Relaxed surfaces of KIn3 (I-4m2)

Miller indices refer to the conventional cell with roughly a = 7.0 Å, c = 16.6 Å. A slab's termination, or an adsorbate's site, needn't be the most stable one. Unless it was free, the lattice is the bulk crystal's, which may come from another functional.

A (101) slab (18 In and 6 K atoms), relaxed in r2SCAN with the first 9 atoms held:
24
Lattice="7.0601 0 0 -3.5301 8.9612 0 0 0 26.8753" pbc="T T F"
K 3.53 6.18 11.815
In 0 1.095 11.91
In 0 4.007 12.396
K 0 8.025 12.606
K 3.53 2.944 14.269
In 3.53 8.922 14.557
In 0 4.789 15.06
In -2.14 6.415 15.757
In 2.14 6.415 15.757
K 3.53 5.627 7.854
In 0 7.421 8.053
In 0 2.389 8.416
In -2.031 8.932 9.416
In 2.031 8.932 9.416
In 0 5.073 9.693
In 2.108 2.813 10.549
In 4.952 2.813 10.549
In 0 2.379 16.523
In 2.076 0.237 16.771
In 4.984 0.237 16.771
K 3.53 3.423 18.218
In 3.53 7.528 18.323
K 0 6.279 18.712
In 0 1.41 19.303

A (100) slab (27 In and 9 K atoms), relaxed in r2SCAN:
36
Lattice="7.0601 0 0 0 16.4732 0 0 0 26.8003" pbc="T T F"
In 0 3.862 8.168
In 0 6.789 8.247
K 3.53 8.011 9.703
In 3.53 16.33 9.747
In 1.434 1.742 9.841
In 5.626 1.742 9.841
K 0 14.795 9.83
In 2.117 4.642 10.164
In 4.943 4.642 10.164
K 0 10.253 10.466
In 0 6.396 11.189
In 3.53 11.674 11.235
In 3.53 14.62 11.945
In 0 3.443 11.976
K 3.53 2.162 13.4
K 3.53 6.282 13.4
In 0 8.12 13.4
In 2.145 9.898 13.4
In 4.915 9.898 13.4
In 1.463 12.816 13.4
In 5.597 12.816 13.4
K 0 16.413 13.4
In 0 3.443 14.824
In 3.53 14.62 14.856
In 0 6.396 15.611
In 3.53 11.674 15.565
K 0 10.253 16.334
In 2.117 4.642 16.636
In 4.943 4.642 16.636
In 1.434 1.742 16.959
In 5.626 1.742 16.959
K 0 14.795 16.97
K 3.53 8.011 17.097
In 3.53 16.33 17.053
In 0 3.862 18.632
In 0 6.789 18.554

A (101) slab (18 In and 6 K atoms), relaxed in r2SCAN with the first 8 atoms held:
24
Lattice="7.0601 0 0 -3.5301 8.9612 0 0 0 28.3284" pbc="T T F"
In 2.09 2.871 12.06
In 4.97 2.871 12.06
K 3.53 6.18 13.479
In 0 1.095 13.573
In 0 4.007 14.059
K 0 8.025 14.269
K 3.53 2.944 15.932
In 3.53 8.922 16.22
K 3.53 1.707 8.701
K 3.53 5.984 9.586
In 0 2.427 9.84
In 0 7.408 9.793
In -2.06 8.952 11.13
In 2.06 8.952 11.13
In 0 5.059 11.374
In 0 4.858 16.735
In -2.099 6.542 17.421
In 2.099 6.542 17.421
In 0 2.383 18.024
In 2.114 0.35 18.412
In 4.946 0.35 18.412
K 3.53 3.676 19.926
In 3.53 7.714 19.851
In 0 1.54 20.901

A (001) slab (36 In and 12 K atoms), relaxed in r2SCAN with the first 24 atoms held:
48
Lattice="7.0601 0 0 0 14.1203 0 0 0 32.0332" pbc="T T F"
In 2.09 3.53 12.416
In 4.97 3.53 12.416
In 2.09 10.59 12.416
In 4.97 10.59 12.416
K 3.53 0 14.009
K 3.53 7.06 14.009
In 0 2.14 14.248
In 0 4.92 14.248
In 0 9.201 14.248
In 0 11.98 14.248
In 0 0 16.017
K 3.53 3.53 16.017
In 0 7.06 16.017
K 3.53 10.59 16.017
In 2.14 0 17.785
In 4.92 0 17.785
In 2.14 7.06 17.785
In 4.92 7.06 17.785
K 0 3.53 18.024
K 0 10.59 18.024
In 3.53 2.09 19.617
In 3.53 4.97 19.617
In 3.53 9.15 19.617
In 3.53 12.03 19.617
K 0 13.754 7.853
In 3.53 11.933 8.199
In 1.517 3.602 9.282
In 5.543 3.602 9.282
In 1.415 10.572 9.48
In 5.645 10.572 9.48
K 3.53 7.345 9.711
K 3.53 0.687 10.219
In 0 1.53 11.317
In 0 5.554 11.312
In 0 8.479 11.343
In 0 12.684 11.345
In 1.491 0.077 20.686
In 5.569 0.077 20.686
In 1.5 6.977 20.686
In 5.561 6.977 20.686
K 0 3.684 21.947
In 3.53 1.991 22.59
In 3.53 5.021 22.58
In 3.53 10.553 22.581
In 3.53 7.802 22.915
In 3.53 13.296 22.869
K 0 9.046 23.202
K 0 13.73 23.927

A (001) slab (36 In and 12 K atoms), relaxed in r2SCAN with the first 24 atoms held:
48
Lattice="7.0601 0 0 0 14.1203 0 0 0 32.0332" pbc="T T F"
In 2.09 3.53 12.416
In 4.97 3.53 12.416
In 2.09 10.59 12.416
In 4.97 10.59 12.416
K 3.53 0 14.009
K 3.53 7.06 14.009
In 0 2.14 14.248
In 0 4.92 14.248
In 0 9.201 14.248
In 0 11.98 14.248
In 0 0 16.017
K 3.53 3.53 16.017
In 0 7.06 16.017
K 3.53 10.59 16.017
In 2.14 0 17.785
In 4.92 0 17.785
In 2.14 7.06 17.785
In 4.92 7.06 17.785
K 0 3.53 18.024
K 0 10.59 18.024
In 3.53 2.09 19.617
In 3.53 4.97 19.617
In 3.53 9.15 19.617
In 3.53 12.03 19.617
K 0 13.804 7.854
In 3.53 11.938 8.132
In 1.528 3.587 9.252
In 5.532 3.587 9.252
In 1.436 10.564 9.487
In 5.624 10.564 9.487
K 3.53 7.068 9.694
K 3.53 0.703 10.198
In 0 1.565 11.287
In 0 5.513 11.27
In 0 8.465 11.336
In 0 12.695 11.346
In 1.506 0.056 20.712
In 5.555 0.056 20.712
In 1.514 7 20.709
In 5.546 7 20.709
K 0 3.72 21.964
In 3.53 10.542 22.477
In 3.53 1.982 22.636
In 3.53 5.02 22.616
In 3.53 7.799 23.01
In 3.53 13.281 22.962
K 0 9.098 23.202
K 0 13.897 23.977

A (112) slab (27 In and 9 K atoms), relaxed in r2SCAN with the first 14 atoms held:
36
Lattice="9.6314 0 0 0 9.9845 0 0 0 28.2151" pbc="T T F"
In 3.728 3.479 11.896
In 7.772 8.471 12.049
In 9.595 6.01 12.575
K 7.466 2.496 13.013
In 0.849 8.966 13.112
In 6.753 6.506 13.73
K 4.456 0 14.108
In 4.456 4.992 14.108
In 2.159 6.506 14.485
In 8.063 8.966 15.103
K 1.446 2.496 15.202
In 8.949 6.01 15.64
In 1.14 8.471 16.166
In 5.184 3.479 16.319
In 0.373 4.472 7.93
In 2.339 1.918 8.415
K 0.526 8.147 9.006
In 9.174 1.829 9.071
In 3.197 4.689 9.11
K 6.722 4.499 9.385
In 7.018 0.201 9.915
In 4.506 1.269 10.256
In 0.88 3.856 10.954
K 4.102 7.454 11.207
In 1.745 1.105 11.459
In 7.168 1.105 16.756
K 4.81 7.454 17.008
In 8.032 3.856 17.261
In 4.406 1.269 17.96
In 1.894 0.201 18.3
K 2.19 4.499 18.83
In 9.37 1.829 19.144
In 5.715 4.689 19.105
K 8.386 8.147 19.209
In 6.573 1.918 19.8
In 8.539 4.472 20.285

A (112) slab (27 In and 9 K atoms), relaxed in r2SCAN with the first 14 atoms held:
36
Lattice="9.6314 0 0 0 9.9845 0 0 0 28.2151" pbc="T T F"
In 3.728 3.479 11.896
In 7.772 8.471 12.049
In 9.595 6.01 12.575
K 7.466 2.496 13.013
In 0.849 8.966 13.112
In 6.753 6.506 13.73
K 4.456 0 14.108
In 4.456 4.992 14.108
In 2.159 6.506 14.485
In 8.063 8.966 15.103
K 1.446 2.496 15.202
In 8.949 6.01 15.64
In 1.14 8.471 16.166
In 5.184 3.479 16.319
In 0.352 4.478 7.958
In 2.214 1.879 8.433
K 0.474 8.195 8.93
In 9.04 1.867 9.107
In 3.191 4.626 9.108
K 6.767 4.727 9.587
In 6.951 0.079 9.834
In 4.509 1.331 10.169
In 0.868 3.828 10.982
K 4.029 7.476 11.201
In 1.773 1.101 11.47
In 7.139 1.101 16.745
K 4.883 7.476 17.014
In 8.045 3.828 17.233
In 4.403 1.331 18.046
In 1.961 0.079 18.381
K 2.145 4.727 18.628
In 9.504 1.867 19.108
In 5.721 4.626 19.108
K 8.439 8.195 19.285
In 6.698 1.879 19.782
In 8.561 4.478 20.258
